Relaxed structures from a DFT study of Ti on Si's site in Si2N2O (Cmc21)

They can include metastable forms, forms that only their symmetry keeps from distorting, and reference structures, such as a clean host or a free molecule. Many lattices were held, and may come from another functional. Learned potentials proposed many of the starting structures, and made any amorphous part.

A supercell with the defect (64 N, 32 O, 63 Si and 1 Ti atoms, charge -1, net moment 1 μB), relaxed in HSE06:
160
Lattice="4.4423 8.2515 -9.7118 -4.4423 -8.2515 -9.7118 -13.327 -2.7505 0" pbc="T T T"
N -1.964 -0.674 -18.671
Si -11.762 -3.571 -16.994
Si -10.447 -0.824 -16.996
Si -7.31 -0.839 -17.001
Si -1.586 -0.818 -17
O -13.338 -3.884 -16.763
O -8.882 -1.17 -16.748
N -11.392 -2.053 -16.254
N -6.382 -2.08 -16.244
N -2.497 -2.068 -16.244
N -6.925 0.652 -16.217
N -1.965 0.687 -16.249
Si -10.472 -4.681 -14.566
Si -7.325 -4.668 -14.567
Si -11.767 -1.913 -14.581
Si -6.009 -1.927 -14.573
Si -2.859 -1.919 -14.572
Si -10.442 0.822 -14.558
Si -7.301 0.814 -14.558
Si -1.583 0.839 -14.581
O -8.896 -4.336 -14.343
O -4.435 -1.616 -14.329
O -8.872 1.131 -14.296
O -0.013 1.179 -14.348
N -10.788 -6.232 -13.874
N -11.413 -3.422 -13.855
N -6.389 -3.431 -13.817
N -2.464 -3.417 -13.812
N -10.837 -0.682 -13.809
N -6.919 -0.689 -13.8
N -1.95 -0.669 -13.821
N -6.396 2.077 -13.814
N -2.511 2.074 -13.823
Si -10.453 -6.339 -12.174
Si -11.737 -3.582 -12.162
Si -5.985 -3.577 -12.153
Si -2.887 1.923 -12.152
Si -7.306 -6.323 -12.13
Si -2.835 -3.569 -12.141
Si -10.455 -0.84 -12.132
Si -7.299 -0.844 -12.13
Si -1.565 -0.814 -12.148
Si -6.032 1.926 -12.143
Si -1.572 4.659 -12.147
Si 1.579 4.667 -12.142
O -8.872 -6.661 -11.901
O -4.409 -3.875 -11.928
O -13.325 -3.847 -11.914
O -8.875 -1.156 -11.907
O -4.459 1.618 -11.907
O 0.004 4.341 -11.915
N -10.807 -4.828 -11.561
N -15.274 -7.574 -11.376
N -11.371 -7.592 -11.401
N -6.856 -4.835 -11.383
N -11.375 -2.071 -11.372
N -6.353 -2.073 -11.379
N -2.446 -2.075 -11.378
N -10.819 0.681 -11.383
N -6.934 0.673 -11.384
N -1.997 0.671 -11.387
N -6.409 3.426 -11.378
N -2.498 3.421 -11.386
N 1.943 6.178 -11.385
Si -16.197 -10.173 -9.707
Si -14.9 -7.42 -9.707
Si -11.747 -7.448 -9.717
Si -6.017 -7.422 -9.713
Si -7.146 -4.613 -9.698
Ti -10.336 -4.538 -9.671
Si -11.838 -1.872 -9.707
Si -5.918 -1.906 -9.717
Si -2.809 -1.895 -9.707
Si -10.453 0.826 -9.708
Si -7.3 0.808 -9.711
Si -1.592 0.862 -9.725
Si -6.026 3.575 -9.71
Si -2.886 3.572 -9.715
Si -1.585 6.306 -9.717
Si 1.566 6.329 -9.714
O -0.063 1.363 -9.584
O -13.331 -7.127 -9.489
O -4.443 -7.111 -9.471
O -4.365 -1.471 -9.51
O -8.873 1.123 -9.463
O -4.456 3.92 -9.487
O -0.01 6.631 -9.475
O -8.591 -4.025 -9.409
N -11.42 -8.988 -8.971
N -15.283 -8.926 -8.951
N -6.914 -6.165 -8.959
N -6.102 -3.446 -8.969
N -6.908 -0.706 -8.967
N -6.388 2.063 -8.958
N -2.563 2.057 -8.955
N -6.944 4.82 -8.955
N -1.94 4.792 -8.96
N 1.962 4.83 -8.955
N -10.839 -6.29 -8.924
N -2.493 -3.417 -8.945
N -11.637 -3.316 -8.878
N -10.858 -0.66 -8.947
N -1.861 -0.665 -8.946
Si -10.478 -6.34 -7.292
Si -7.319 -6.307 -7.295
Si -5.933 -3.582 -7.271
Si -2.838 -3.571 -7.264
Si -7.31 -0.853 -7.303
Si -10.465 -0.834 -7.284
Si -1.57 -0.806 -7.254
Si -6.035 1.92 -7.28
Si -2.898 1.929 -7.277
Si -1.569 4.662 -7.287
Si 1.582 4.671 -7.285
Si -11.821 -3.539 -7.236
O -8.885 -1.168 -7.07
O -8.886 -6.603 -7.012
O -4.465 1.606 -7.016
O 0.007 4.344 -7.047
O -13.365 -3.882 -6.853
O -4.385 -3.923 -6.925
N -6.957 0.661 -6.555
N -15.225 -7.559 -6.527
N -10.862 -4.812 -6.54
N -6.906 -4.807 -6.542
N -6.367 -2.077 -6.537
N -11.38 -2.045 -6.479
N -2.512 -2.05 -6.528
N -10.817 0.685 -6.526
N -1.966 0.701 -6.518
N -6.408 3.431 -6.535
N -2.503 3.433 -6.528
Si -10.468 -4.668 -4.874
Si -7.316 -4.67 -4.877
Si -6.015 -1.936 -4.859
Si -2.872 -1.922 -4.852
Si -10.445 0.829 -4.855
Si -7.303 0.804 -4.878
Si -11.758 -1.908 -4.825
Si -1.582 0.839 -4.846
O -8.89 -4.348 -4.646
O -4.445 -1.615 -4.6
O -8.872 1.135 -4.616
O -0.01 1.154 -4.585
N -11.374 -3.425 -4.088
N -6.391 -3.442 -4.106
N -2.479 -3.428 -4.1
N -10.839 -0.664 -4.08
N -6.948 -0.705 -4.115
N -1.96 -0.673 -4.097
N -2.504 2.08 -4.096
Si -11.759 -3.578 -2.424
Si -10.454 -0.827 -2.416
Si -7.309 -0.838 -2.436
Si -1.58 -0.827 -2.428
O -13.333 -3.899 -2.19
O -8.884 -1.165 -2.191
N -11.38 -2.071 -1.666
N -6.391 -2.09 -1.681
N -1.944 0.676 -1.671
